Relaxed structures: F-43m InAs(110) on R32 Ga7Te10(01-12)

6 cells of InAs(110) on 1 of Ga7Te10(01-12), with [1-1-1] along [01-1-1]; the film is strained by −3.0% and −3.5% in the plane and +2.8% along its normal. The learned potential PET-MAD placed the film on the substrate, for up to three pairs of terminations. DFT then relaxed up to 6 Å on each side of the interface, with the rest of the substrate held and the rest of the film rigid, and the same atoms of each slab alone.

The interface (66 As, 56 Ga, 66 In and 80 Te atoms), relaxed in r2SCAN+rVV10:
268
Lattice="10.2237 0 0 0 14.3833 0 0 0 67.2" pbc="T T F"
Te 0.302 5.993 7.291
Te 7.864 12.611 8.122
Ga 4.647 3.674 8.185
Ga 9.065 10.288 8.402
Te 8.714 2.454 8.532
Te 7.324 8.446 8.514
Te 1.292 10.125 8.789
Te 4.728 0.679 8.893
Ga 9.472 0.109 8.976
Ga 1.19 7.513 9.044
Te 3.774 7.214 9.631
Te 2.015 3.575 9.762
Ga 6.684 1.876 10.109
Te 4.523 11.44 10.262
Te 1.132 13.74 10.569
Ga 6.935 12.198 10.664
Ga 2.994 1.349 10.752
Te 6.25 4.316 10.936
Ga 8.119 8.37 10.975
Ga 3.726 4.992 11.104
Te 10.017 6.6 11.237
Ga 4.259 9.128 11.39
Te 8.829 10.8 11.916
Te 7.218 0.077 12.04
Ga 9.834 0.29 12.581
Te 9.843 2.925 12.631
Te 6.194 7.913 12.748
Te 2.182 9.566 13.025
Te 3.702 1.228 13.256
Ga 1.039 7.192 13.493
Te 3.054 5.436 13.651
Ga 1.985 3.023 13.884
Ga 7.157 10.139 13.875
Te 5.43 11.927 14.497
Te 0.318 13.109 14.497
Ga 8.876 3.023 15.109
Ga 3.703 10.139 15.119
Te 7.806 5.436 15.342
Ga 9.821 7.192 15.5
Te 7.158 1.228 15.738
Te 8.678 9.566 15.968
Te 4.666 7.913 16.246
Ga 1.062 0.242 16.449
Te 1.009 2.889 16.366
Te 3.673 0 16.943
Te 2.024 10.773 17.095
Te 4.481 4.233 17.486
Ga 6.587 9.157 17.58
Te 0.924 6.572 17.742
Ga 6.927 4.984 17.824
Ga 2.798 8.413 18.087
Ga 7.956 1.222 18.173
Ga 3.827 12.176 18.435
Te 9.83 13.764 18.518
Ga 4.167 1.965 18.68
Te 6.273 11.425 18.773
Te 8.73 3.581 19.165
Te 7.081 7.192 19.316
Ga 9.692 7.434 19.81
Te 9.745 10.081 19.893
Te 6.088 0.721 20.013
Te 2.076 2.375 20.291
Te 3.596 8.42 20.522
Ga 0.933 0 20.759
Te 2.948 12.628 20.917
Ga 7.051 2.947 21.141
Ga 1.878 10.214 21.15
Te 5.324 4.735 21.763
Te 0.212 5.918 21.763
Ga 3.597 2.947 22.384
Ga 8.77 10.214 22.375
Te 7.7 12.628 22.608
Ga 9.715 0 22.766
Te 7.052 8.42 23.003
Te 8.572 2.375 23.234
Te 4.56 0.721 23.512
Te 0.903 10.081 23.632
Ga 0.956 7.434 23.715
Te 3.567 7.192 24.209
Te 1.918 3.581 24.36
Ga 6.481 1.965 24.846
Te 4.375 11.425 24.752
Te 0.818 13.764 25.008
Ga 6.821 12.176 25.09
Ga 2.692 1.222 25.352
Ga 7.85 8.413 25.439
Ga 3.721 4.984 25.701
Te 9.724 6.572 25.784
Ga 4.061 9.157 25.945
Te 6.167 4.233 26.039
Te 8.624 10.773 26.43
Te 6.975 0 26.582
Ga 9.586 0.242 27.076
Te 9.639 2.889 27.159
Te 5.982 7.913 27.279
Te 1.97 9.566 27.557
Te 3.49 1.228 27.788
Ga 0.827 7.192 28.025
Te 2.842 5.436 28.183
Ga 1.772 3.023 28.416
Ga 6.945 10.139 28.407
Te 5.218 11.927 29.028
Te 0.106 13.109 29.028
Ga 8.664 3.023 29.641
Ga 3.491 10.139 29.65
Te 7.594 5.436 29.874
Ga 9.609 7.192 30.032
Te 6.946 1.228 30.269
Te 8.466 9.566 30.5
Te 4.435 7.894 30.768
Te 0.775 2.917 30.921
Ga 0.79 0.263 30.968
Te 3.414 0.093 31.201
Te 1.803 10.79 31.614
Te 4.285 4.35 32.057
Ga 6.368 9.159 32.081
Ga 6.795 5.011 32.405
Te 0.591 6.636 32.491
Ga 2.513 8.399 32.554
Ga 7.797 1.268 32.686
Ga 3.712 12.294 32.663
Ga 3.798 1.995 33.033
Te 9.585 13.724 33.032
Te 6.093 11.454 33.187
Te 8.451 3.556 33.949
Te 6.984 7.271 33.872
Te 5.754 0.724 34.219
Ga 9.532 7.595 34.74
Te 3.52 8.414 34.915
Te 1.962 2.132 35.144
Te 9.818 10.207 35.07
Te 3.006 12.89 35.118
Ga 0.705 14.183 35.294
Ga 6.473 2.846 35.709
Ga 2.231 10.493 35.682
Te 4.885 5.031 35.93
In 6.699 12.871 36.675
As 9.498 6.348 36.964
In 0.472 3.949 37.174
As 9.493 13.722 37.239
As 6.291 9.046 37.306
As 6.389 1.36 37.604
In 6.881 6.515 37.597
In 3.783 1.768 37.651
As 3.136 4.301 37.744
In 10.079 11.248 37.832
In 3.898 8.627 38.099
As 2.432 10.763 38.084
In 0.111 7.464 39.384
In 0.175 0.361 39.543
As 9.756 2.899 39.531
As 6.388 12.501 39.534
As 2.782 0.398 39.634
In 3.808 12.397 39.609
In 7.135 2.714 39.708
As 6.432 5.223 39.83
In 6.79 9.933 39.751
As 9.382 9.843 39.867
As 2.678 7.377 39.95
In 3.884 5.11 40.102
As 9.716 6.432 41.816
As 9.638 13.614 41.837
In 3.688 1.433 41.892
As 6.279 1.573 41.916
In 0.183 3.928 41.878
In 0.234 11.14 41.911
As 2.831 11.301 41.855
In 7.032 13.46 41.877
As 2.781 3.845 42.04
In 7.147 6.402 42.027
In 3.514 8.824 41.979
As 6.104 8.768 41.976
In 0.226 0.326 44.128
As 2.814 0.385 44.128
In 7.042 2.723 44.128
As 9.63 2.782 44.128
In 3.634 5.12 44.128
As 6.222 5.179 44.128
In 0.226 7.518 44.128
As 2.814 7.576 44.128
In 7.042 9.915 44.128
As 9.63 9.973 44.128
In 3.634 12.312 44.128
As 6.222 12.371 44.128
In 3.634 1.525 46.341
As 6.222 1.583 46.34
In 0.226 3.922 46.341
As 2.814 3.98 46.34
In 7.042 6.319 46.341
As 9.63 6.378 46.34
In 3.634 8.716 46.341
As 6.222 8.775 46.34
In 0.226 11.114 46.341
As 2.814 11.172 46.34
In 7.042 13.511 46.341
As 9.63 13.569 46.34
In 0.226 0.326 48.553
As 2.814 0.385 48.553
In 7.042 2.723 48.553
As 9.63 2.782 48.553
In 3.634 5.12 48.553
As 6.222 5.179 48.553
In 0.226 7.518 48.553
As 2.814 7.576 48.553
In 7.042 9.915 48.553
As 9.63 9.973 48.553
In 3.634 12.312 48.553
As 6.222 12.371 48.553
In 3.634 1.525 50.766
As 6.222 1.583 50.765
In 0.226 3.922 50.766
As 2.814 3.98 50.765
In 7.042 6.319 50.766
As 9.63 6.378 50.765
In 3.634 8.716 50.766
As 6.222 8.775 50.765
In 0.226 11.114 50.766
As 2.814 11.172 50.765
In 7.042 13.511 50.766
As 9.63 13.569 50.765
In 0.226 0.326 52.978
As 2.814 0.385 52.977
In 7.042 2.723 52.978
As 9.63 2.782 52.977
In 3.634 5.12 52.978
As 6.222 5.179 52.977
In 0.226 7.518 52.978
As 2.814 7.576 52.977
In 7.042 9.915 52.978
As 9.63 9.973 52.977
In 3.634 12.312 52.978
As 6.222 12.371 52.977
In 3.648 1.545 55.151
As 6.243 1.609 55.213
In 0.241 3.942 55.151
As 2.835 4.006 55.213
In 7.056 6.34 55.151
As 9.651 6.403 55.213
In 3.648 8.737 55.151
As 6.243 8.8 55.213
In 0.241 11.134 55.151
As 2.835 11.198 55.213
In 7.056 13.531 55.151
As 9.651 13.595 55.213
As 2.811 0.383 57.353
As 9.627 2.78 57.353
As 6.219 5.177 57.353
As 2.811 7.575 57.353
As 9.627 9.972 57.353
As 6.219 12.369 57.353
In 0.215 0.318 57.488
In 7.031 2.715 57.488
In 3.623 5.113 57.488
In 0.215 7.51 57.488
In 7.031 9.907 57.488
In 3.623 12.304 57.488
In 3.897 1.899 59.138
In 0.489 4.297 59.138
In 7.304 6.694 59.138
In 3.897 9.091 59.138
In 0.489 11.488 59.138
In 7.304 13.885 59.138
As 6.362 1.784 59.889
As 2.954 4.181 59.889
As 9.77 6.578 59.889
As 6.362 8.975 59.889
As 2.954 11.373 59.889
As 9.77 13.77 59.889

The strained slab of F-43m InAs(110) alone (66 As and 66 In atoms), relaxed in r2SCAN+rVV10:
132
Lattice="10.2237 0 0 0 14.3833 0 0 0 35.84" pbc="T T F"
As 6.395 1.777 6.572
As 2.987 4.175 6.572
As 9.803 6.572 6.572
As 6.395 8.969 6.572
As 2.987 11.366 6.572
As 9.803 13.763 6.572
In 3.93 1.896 7.328
In 0.522 4.293 7.329
In 7.338 6.69 7.329
In 3.93 9.087 7.329
In 0.522 11.484 7.329
In 7.338 13.882 7.329
In 0.253 0.316 8.961
In 7.069 2.714 8.961
In 3.661 5.111 8.961
In 0.253 7.508 8.961
In 7.069 9.905 8.962
In 3.661 12.303 8.961
As 2.851 0.384 9.128
As 9.666 2.781 9.128
As 6.258 5.178 9.128
As 2.85 7.575 9.128
As 9.666 9.973 9.128
As 6.258 12.37 9.128
As 6.287 1.617 11.249
As 2.879 4.014 11.25
As 9.695 6.412 11.25
As 6.287 8.809 11.25
As 2.879 11.206 11.25
As 9.695 13.603 11.25
In 3.691 1.551 11.324
In 0.283 3.948 11.324
In 7.099 6.346 11.324
In 3.691 8.743 11.324
In 0.283 11.14 11.324
In 7.099 13.537 11.324
In 0.266 0.326 13.496
As 2.854 0.384 13.495
In 7.081 2.723 13.496
As 9.669 2.781 13.495
In 3.673 5.12 13.496
As 6.262 5.179 13.495
In 0.266 7.517 13.496
As 2.854 7.576 13.495
In 7.081 9.915 13.496
As 9.669 9.973 13.495
In 3.673 12.312 13.496
As 6.262 12.37 13.495
In 3.673 1.524 15.708
As 6.262 1.583 15.708
In 0.266 3.921 15.708
As 2.854 3.98 15.708
In 7.081 6.319 15.708
As 9.669 6.377 15.708
In 3.673 8.716 15.708
As 6.262 8.774 15.708
In 0.266 11.113 15.708
As 2.854 11.172 15.708
In 7.081 13.51 15.708
As 9.669 13.569 15.708
In 0.266 0.326 17.921
As 2.854 0.384 17.92
In 7.081 2.723 17.921
As 9.669 2.781 17.92
In 3.673 5.12 17.921
As 6.262 5.179 17.92
In 0.266 7.517 17.921
As 2.854 7.576 17.92
In 7.081 9.915 17.921
As 9.669 9.973 17.92
In 3.673 12.312 17.921
As 6.262 12.37 17.92
In 3.673 1.524 20.133
As 6.262 1.583 20.133
In 0.266 3.921 20.133
As 2.854 3.98 20.133
In 7.081 6.319 20.133
As 9.669 6.377 20.133
In 3.673 8.716 20.133
As 6.262 8.774 20.133
In 0.266 11.113 20.133
As 2.854 11.172 20.133
In 7.081 13.51 20.133
As 9.669 13.569 20.133
In 0.266 0.326 22.346
As 2.854 0.384 22.345
In 7.081 2.723 22.346
As 9.669 2.781 22.345
In 3.673 5.12 22.346
As 6.262 5.179 22.345
In 0.266 7.517 22.346
As 2.854 7.576 22.345
In 7.081 9.915 22.346
As 9.669 9.973 22.345
In 3.673 12.312 22.346
As 6.262 12.37 22.345
In 3.688 1.545 24.518
In 0.28 3.942 24.518
In 7.096 6.339 24.518
In 3.688 8.736 24.518
In 0.28 11.133 24.518
In 7.096 13.531 24.518
As 6.282 1.608 24.581
As 2.874 4.006 24.581
As 9.69 6.403 24.581
As 6.282 8.8 24.581
As 2.874 11.197 24.581
As 9.69 13.594 24.581
As 2.85 0.383 26.72
As 9.666 2.78 26.72
As 6.258 5.177 26.72
As 2.85 7.574 26.72
As 9.666 9.972 26.72
As 6.258 12.369 26.72
In 0.254 0.318 26.856
In 7.07 2.715 26.856
In 3.662 5.112 26.856
In 0.254 7.509 26.856
In 7.07 9.907 26.856
In 3.662 12.304 26.856
In 3.936 1.899 28.506
In 0.528 4.296 28.506
In 7.344 6.693 28.506
In 3.936 9.091 28.506
In 0.528 11.488 28.506
In 7.344 13.885 28.506
As 6.402 1.783 29.257
As 2.994 4.181 29.257
As 9.81 6.578 29.257
As 6.402 8.975 29.257
As 2.994 11.372 29.257
As 9.81 13.769 29.257
